Relaxed point defects in CdNaIn3P6S18 (R3)

Each is one defect in a periodic cell, named by the atoms that it adds and removes. Nearby atoms may have rearranged, and its site needn't be the most stable one. Unless it was free, the lattice is the bulk crystal's, which may come from another functional.

S in place of one In atom (Cd2In5Na2P12S37, charge -3), loosely relaxed in r2SCAN+rVV10:
58
Lattice="-5.3336 -9.238 0 -10.6671 0 0 0 -6.1587 -13.3133" pbc="T T T"
In -7.224 -12.279 -13.174
Na -5.577 -8.99 -13.146
P -14.227 -12.344 -12.288
P -8.965 -9.325 -12.141
P -3.48 -6.141 -12.127
S -6.962 -14.494 -11.76
S -14.001 -14.264 -11.736
S -12.598 -11.325 -11.685
S -9.113 -11.31 -11.694
S -10.726 -8.375 -11.706
S -3.426 -8.127 -11.685
S -5.273 -11.403 -11.645
S -7.465 -8.352 -11.346
S -10.144 -14.339 -11.165
S -1.96 -7.116 -8.351
S -10.548 -3.988 -8.367
S -14.229 -10.348 -8.315
S -7.282 -10.216 -8.335
S -10.692 -10.116 -8.304
S -8.917 -7.283 -8.286
S -5.287 -7.095 -8.285
S -3.471 -4.151 -8.296
S -7.215 -4.107 -8.319
P -14.208 -12.285 -7.771
P -8.918 -9.243 -7.751
P -3.613 -6.119 -7.75
Cd -10.661 -12.305 -6.681
In -12.628 -9.159 -6.653
In -7.003 -12.217 -6.617
In -7.114 -6.314 -6.636
Na -10.728 -6.101 -6.578
P -8.965 -9.22 -5.517
P -3.577 -6.136 -5.507
P -8.882 -3.093 -5.532
S -12.54 -11.287 -4.999
S -8.878 -11.18 -4.953
S -10.703 -8.334 -4.965
S -3.677 -8.093 -5.032
S -5.326 -5.217 -4.971
S -8.768 -5.038 -4.966
S -15.855 -11.373 -4.918
S -7.286 -8.286 -4.935
S -1.979 -5.094 -4.878
S -12.713 -6.946 -2.013
S -5.011 -0.961 -1.855
S -8.936 -1.302 -1.846
S -5.382 -7.009 -1.664
S -1.731 -0.999 -1.692
S -8.795 -7.266 -1.637
S -10.642 -4.238 -1.628
S -7.299 -4.128 -1.62
S -3.771 -4.067 -1.604
P -3.591 -6.089 -1.232
P -8.717 -9.192 -1.112
P -9.01 -3.151 -1.1
S -11.548 -9.405 -0.437
Cd -15.654 -9.231 -0.081
In -12.484 -3.227 -0.107

S in place of one In atom (Cd2In5Na2P12S37, charge -2, atomic moments summing to 0.6 μB), loosely relaxed in r2SCAN+rVV10:
58
Lattice="-5.3336 -9.238 0 -10.6671 0 0 0 -6.1587 -13.3133" pbc="T T T"
In -7.183 -12.277 -13.175
Na -5.481 -9.092 -13.142
P -14.189 -12.356 -12.272
P -8.891 -9.308 -12.174
P -3.371 -6.174 -12.066
S -6.89 -14.49 -11.724
S -13.979 -14.28 -11.741
S -12.536 -11.376 -11.683
S -9.01 -11.279 -11.66
S -10.667 -8.393 -11.715
S -3.34 -8.168 -11.673
S -5.232 -11.421 -11.63
S -7.39 -8.252 -11.482
S -4.804 -5.21 -11.201
S -1.989 -7.116 -8.358
S -14.265 -10.347 -8.332
S -7.288 -10.224 -8.337
S -10.714 -10.117 -8.314
S -8.909 -7.301 -8.309
S -5.317 -7.072 -8.291
S -7.279 -4.117 -8.331
S -3.493 -4.13 -8.269
S -10.614 -3.986 -8.346
P -14.253 -12.279 -7.775
P -8.937 -9.251 -7.757
P -3.637 -6.114 -7.755
Cd -10.73 -12.303 -6.694
In -12.657 -9.166 -6.667
In -7.026 -12.196 -6.639
In -7.134 -6.322 -6.619
Na -10.739 -6.144 -6.589
P -8.974 -9.23 -5.524
P -3.596 -6.118 -5.521
P -8.924 -3.099 -5.539
S -12.592 -11.283 -4.996
S -8.893 -11.207 -4.987
S -3.654 -8.067 -5.014
S -5.342 -5.207 -4.969
S -8.803 -5.042 -4.968
S -15.912 -11.378 -4.94
S -10.714 -8.372 -4.949
S -7.297 -8.301 -4.928
S -1.985 -5.054 -4.938
S -12.667 -6.894 -2.031
S -8.948 -1.332 -1.87
S -5.347 -7.046 -1.658
S -1.832 -1.055 -1.699
S -8.768 -7.268 -1.603
S -10.605 -4.282 -1.619
S -7.262 -4.148 -1.643
S -3.712 -4.091 -1.625
S -5.19 -0.837 -1.636
P -3.586 -6.097 -1.211
P -8.977 -3.182 -1.121
P -8.711 -9.173 -1.027
S -11.747 -8.97 -0.498
In -12.42 -3.28 -0.086
Cd -10.303 -0.047 -0.075

S in place of one P atom (Cd2In6Na2P11S37, charge +3), loosely relaxed in r2SCAN+rVV10:
58
Lattice="-5.3336 -9.238 0 -10.6671 0 0 0 -6.1587 -13.3133" pbc="T T T"
Cd -10.681 -6.21 -13.18
Na -5.394 -9.266 -13.064
P -3.547 -6.171 -12.259
P -8.898 -9.18 -12.136
S -10.531 -14.429 -11.676
S -7.241 -14.281 -11.736
S -12.507 -11.398 -11.69
S -3.365 -8.108 -11.665
S -14.061 -14.383 -11.59
S -10.7 -8.373 -11.594
S -5.386 -11.561 -11.527
S -8.807 -11.113 -11.547
S -7.344 -8.039 -11.539
S -14.228 -12.341 -11.344
S -14.113 -10.382 -8.325
S -7.207 -10.231 -8.317
S -10.639 -10.146 -8.31
S -8.82 -7.325 -8.325
S -1.913 -7.171 -8.34
S -5.232 -7.119 -8.304
S -7.218 -4.163 -8.308
S -3.434 -4.184 -8.303
S -10.563 -3.979 -8.31
P -14.172 -12.314 -7.73
P -8.873 -9.267 -7.749
P -3.551 -6.157 -7.745
Cd -10.66 -12.318 -6.69
In -6.966 -12.211 -6.596
In -12.589 -9.181 -6.596
In -7.067 -6.366 -6.607
Na -10.664 -6.17 -6.589
P -8.905 -9.259 -5.515
P -3.539 -6.136 -5.517
P -8.844 -3.118 -5.501
S -12.518 -11.296 -4.952
S -8.825 -11.243 -4.987
S -5.291 -5.23 -4.978
S -15.827 -11.362 -4.919
S -10.637 -8.397 -4.935
S -7.218 -8.333 -4.926
S -3.594 -8.071 -4.936
S -8.751 -5.059 -4.941
S -1.916 -5.096 -4.909
S -8.974 -7.311 -1.792
S -5.271 -7.121 -1.652
S -3.673 -4.176 -1.722
S -10.566 -4.024 -1.655
S -7.245 -4.01 -1.662
S -5.227 -1.009 -1.713
S -1.854 -1 -1.724
S -12.47 -6.96 -1.595
P -3.57 -6.138 -1.556
S -8.851 -1.036 -1.612
P -8.886 -9.237 -1.179
P -8.92 -3.027 -1.073
In -12.271 -9.194 -0.06
In -7.51 -6.096 -0.125
In -12.433 -3.138 -0.108

S in place of one P atom (Cd2In6Na2P11S37, charge -1), loosely relaxed in r2SCAN+rVV10:
58
Lattice="-5.3336 -9.238 0 -10.6671 0 0 0 -6.1587 -13.3133" pbc="T T T"
In -7.193 -12.241 -13.203
In -7.116 -6.122 -12.972
P -8.898 -9.309 -12.252
P -3.552 -6.122 -12.145
S -14.152 -12.154 -11.877
S -9.05 -11.249 -11.736
S -10.627 -8.375 -11.715
S -3.416 -8.069 -11.677
S -9.087 -5.58 -11.653
S -7.171 -14.384 -11.64
S -5.362 -11.292 -11.591
S -12.539 -10.921 -11.63
S -7.198 -8.437 -11.601
S -10.53 -14.399 -11.502
S -7.255 -10.254 -8.398
S -8.857 -7.332 -8.391
S -1.933 -7.151 -8.379
S -7.239 -4.127 -8.398
S -10.577 -4.005 -8.376
S -14.237 -10.355 -8.343
S -10.675 -10.139 -8.346
S -5.253 -7.111 -8.338
S -3.466 -4.177 -8.329
P -14.211 -12.294 -7.817
P -8.895 -9.271 -7.803
P -3.582 -6.151 -7.779
Cd -10.68 -12.328 -6.741
In -6.971 -12.199 -6.69
In -12.606 -9.185 -6.684
In -7.095 -6.336 -6.699
Na -10.673 -6.177 -6.639
P -8.913 -9.249 -5.572
P -8.868 -3.114 -5.586
P -3.537 -6.132 -5.547
S -15.845 -11.362 -5.002
S -12.533 -11.304 -5.038
S -8.824 -11.234 -5.044
S -10.646 -8.396 -4.982
S -7.234 -8.312 -4.995
S -3.548 -8.061 -4.969
S -5.298 -5.234 -5.016
S -8.75 -5.059 -5.023
S -1.92 -5.066 -4.978
S -10.55 -3.983 -1.822
S -3.48 -4.277 -1.652
S -7.219 -4.121 -1.734
S -8.692 -1.136 -1.725
S -1.954 -0.985 -1.719
S -8.808 -7.219 -1.634
S -5.325 -0.789 -1.597
S -5.236 -6.98 -1.524
S -12.493 -7.142 -1.373
P -8.864 -3.093 -1.184
P -8.926 -9.133 -1.062
P -3.472 -6.155 -0.89
Cd -15.966 -9.288 -0.193
In -12.349 -3.132 -0.175
Na -5.294 -3.043 -0.045

S in place of one P atom (Cd2In6Na2P11S37, charge -3), loosely relaxed in r2SCAN+rVV10:
58
Lattice="-5.3336 -9.238 0 -10.6671 0 0 0 -6.1587 -13.3133" pbc="T T T"
Cd -15.826 -15.347 -13.294
In -7.113 -12.179 -13.265
In -12.21 -9.372 -13.198
Na -5.142 -9.199 -13.246
P -14.079 -12.27 -12.163
P -3.368 -6.114 -12.219
S -10.339 -14.335 -11.678
P -8.66 -9.13 -11.667
S -7.039 -14.314 -11.641
S -13.972 -14.245 -11.649
S -5.153 -11.427 -11.58
S -8.769 -11.184 -11.565
S -3.274 -8.051 -11.631
S -6.937 -8.01 -11.604
S -12.455 -11.312 -11.483
S -10.523 -8.179 -11.531
S -8.721 -9.215 -9.196
S -6.924 -10.01 -8.676
S -8.803 -7.204 -8.725
S -5.354 -7.005 -8.509
S -2.059 -7.163 -8.426
S -3.643 -4.13 -8.406
S -10.799 -4.188 -8.282
S -7.504 -4.248 -8.293
S -4.023 -10.5 -8.157
S -11.323 -10.381 -8.22
P -3.673 -6.112 -7.87
P -14.465 -12.42 -7.694
In -7.145 -11.992 -6.921
Cd -10.865 -12.285 -6.696
In -7.195 -6.502 -6.738
In -12.715 -9.298 -6.617
Na -10.775 -6.404 -6.637
P -9.16 -9.256 -5.997
P -3.696 -6.184 -5.642
P -9.112 -3.27 -5.463
S -8.889 -11.249 -5.224
S -3.85 -8.146 -5.156
S -7.487 -8.339 -5.089
S -5.461 -5.274 -5.112
S -8.931 -5.221 -4.96
S -2.104 -5.175 -5.03
S -12.835 -11.435 -4.864
S -10.833 -8.543 -4.946
S -0.141 -2.343 -4.904
S -8.668 -7.226 -1.675
S -12.402 -7.096 -1.698
S -1.695 -1.001 -1.665
S -5.03 -0.868 -1.698
S -5.149 -6.979 -1.627
S -3.313 -4.168 -1.633
S -10.38 -3.958 -1.455
S -7.127 -3.986 -1.54
S -8.642 -1.063 -1.505
P -8.666 -9.16 -1.137
P -3.373 -6.116 -1.081
P -8.735 -3.005 -0.738
In -12.144 -9.09 -0.023

S in place of one P atom (Cd2In6Na2P11S37, charge -2, atomic moments summing to 0.7 μB), loosely relaxed in r2SCAN+rVV10:
58
Lattice="-5.3336 -9.238 0 -10.6671 0 0 0 -6.1587 -13.3133" pbc="T T T"
Na -5.155 -9.234 -13.27
P -14.065 -12.301 -12.216
P -8.679 -9.185 -12.16
P -3.351 -6.17 -12.221
S -7.026 -14.352 -11.663
S -13.959 -14.283 -11.693
S -8.709 -11.14 -11.659
S -10.453 -8.284 -11.659
S -7.051 -8.097 -11.659
S -3.236 -8.116 -11.664
S -10.333 -14.427 -11.638
S -5.142 -11.467 -11.628
S -12.415 -11.349 -11.595
S -8.69 -9.241 -9.002
S -8.847 -7.249 -8.506
S -2.097 -7.135 -8.396
S -5.421 -6.984 -8.427
S -11.155 -10.247 -8.264
S -7.03 -10.1 -8.303
S -3.631 -4.116 -8.337
S -14.47 -10.421 -8.225
S -7.493 -4.213 -8.236
S -0.149 -4.05 -8.226
P -3.723 -6.102 -7.827
P -14.438 -12.341 -7.677
Cd -10.874 -12.242 -6.719
In -7.238 -12.135 -6.602
In -12.663 -9.209 -6.583
In -7.222 -6.498 -6.593
Na -10.779 -6.327 -6.628
P -9.183 -9.222 -5.804
P -3.729 -6.164 -5.599
P -9.095 -3.176 -5.449
S -3.858 -8.113 -5.106
S -9.027 -11.232 -5.022
S -5.459 -5.229 -5.044
S -2.091 -5.166 -5.001
S -12.779 -11.376 -4.889
S -5.415 -11.429 -4.859
S -10.888 -8.442 -4.853
S -7.521 -8.303 -4.894
S -8.969 -5.126 -4.919
S -8.722 -7.248 -1.653
S -12.403 -7.132 -1.749
S -5.148 -7.033 -1.683
S -3.342 -4.208 -1.7
S -7.079 -4.03 -1.715
S -8.636 -1.065 -1.653
S -1.702 -1.014 -1.708
S -5.038 -0.906 -1.703
S -10.396 -4.004 -1.644
P -8.679 -9.189 -1.139
P -3.375 -6.156 -1.135
P -8.725 -3.038 -1.084
Cd -15.821 -9.217 -0.038
In -12.116 -9.096 -0.046
In -7.077 -6.076 -0.029
In -12.233 -3.231 -0.007

Na in place of one Cd atom (Cd3In12Na5P24S72, charge -1), relaxed in r2SCAN+rVV10:
116
Lattice="0 12.3174 6.6567 10.6671 -6.1587 6.6567 10.6671 6.1587 -6.6567" pbc="T T T"
S 7.133 1.943 -1.685
S 17.797 1.938 -1.669
S 3.443 2.086 -1.675
S 14.098 2.083 -1.688
S 10.669 2.174 -1.661
S 12.48 4.99 -1.683
S 5.426 5.226 -1.685
S 8.751 5.174 -1.686
S 16.085 5.212 -1.687
S 7.216 8.15 -1.661
S 14.115 8.154 -1.666
S 10.772 8.308 -1.681
S 12.475 11.167 -1.683
S 8.779 11.322 -1.69
S 10.756 14.449 -1.673
P 12.44 3.047 -1.113
P 7.09 6.18 -1.112
P 12.474 9.247 -1.113
In 3.611 0.098 0
In 14.354 0.118 0.006
In 8.711 3.135 -0.003
In 19.444 3.072 0.001
In 3.596 5.984 0.006
In 14.266 5.973 0.001
In 9.03 9.364 0
In 14.057 12.37 0.001
In 8.951 15.299 0
Na 10.666 6.157 0.067
P 7.114 -0.029 1.109
P 17.791 -0.013 1.124
P 1.765 3.073 1.124
P 12.404 3.068 1.116
P 7.126 6.198 1.117
P 17.802 6.172 1.11
P 12.475 9.204 1.115
P 7.089 12.326 1.11
P 12.451 15.408 1.123
S 8.784 1.035 1.647
S 16.046 7.087 1.649
S 7.175 10.347 1.645
S 5.46 0.938 1.682
S 16.115 0.952 1.699
S 19.42 1.048 1.701
S 1.867 1.13 1.695
S 12.484 1.094 1.655
S 10.668 3.931 1.692
S 3.441 4.04 1.696
S 14.085 4.003 1.692
S 7.094 4.273 1.689
S 17.788 4.254 1.676
S 5.377 7.113 1.658
S 8.74 7.268 1.693
S 12.597 7.268 1.688
S 10.822 10.188 1.695
S 14.141 10.262 1.655
S 8.755 13.273 1.679
S 12.448 13.472 1.688
S 10.717 16.289 1.696
S 10.698 -3.94 4.965
S 12.516 -1.141 4.976
S 8.742 -1.011 4.963
S 7.214 1.977 4.993
S 14.119 2.02 4.988
S 10.775 2.163 4.973
S 12.472 5.031 4.981
S 5.355 5.237 4.99
S 8.784 5.153 4.976
S 16.015 5.258 4.994
S 7.154 8.06 4.972
S 17.835 8.074 4.967
S 3.423 8.208 4.971
S 10.741 8.293 4.979
S 14.072 8.251 4.969
S 1.907 11.181 4.963
S 8.772 11.243 4.99
S 12.527 11.22 4.991
S 19.397 11.234 4.962
S 5.423 11.407 4.968
S 16.065 11.408 4.979
P 12.447 -3.095 5.546
P 7.095 0.002 5.539
P 12.475 3.105 5.543
P 7.119 6.117 5.544
P 17.787 6.14 5.539
P 1.767 9.244 5.545
P 12.409 9.253 5.544
P 7.122 12.333 5.539
P 17.793 12.324 5.546
Cd 5.339 3.066 6.609
Cd 16.006 3.086 6.61
Cd 10.655 12.314 6.61
Na 10.666 -0.016 6.703
In 9.028 3.184 6.664
In 14.064 6.223 6.661
In 8.913 9.065 6.665
Na 5.321 9.241 6.705
Na 16.01 9.244 6.709
P 12.469 3.059 7.772
P 7.085 6.146 7.773
P 12.451 9.266 7.773
S 8.745 1.095 8.345
S 12.588 1.126 8.343
S 10.818 4.044 8.349
S 14.135 4.122 8.31
S 7.173 4.17 8.307
S 5.355 7.009 8.349
S 16.012 7.02 8.344
S 8.766 7.081 8.347
S 12.418 7.341 8.342
S 10.696 10.176 8.311
S 7.248 10.35 8.34
S 17.913 10.362 8.349
S 10.69 -2.22 8.351
S 3.404 10.325 8.35
S 14.062 10.332 8.351
Na 10.666 6.157 13.29
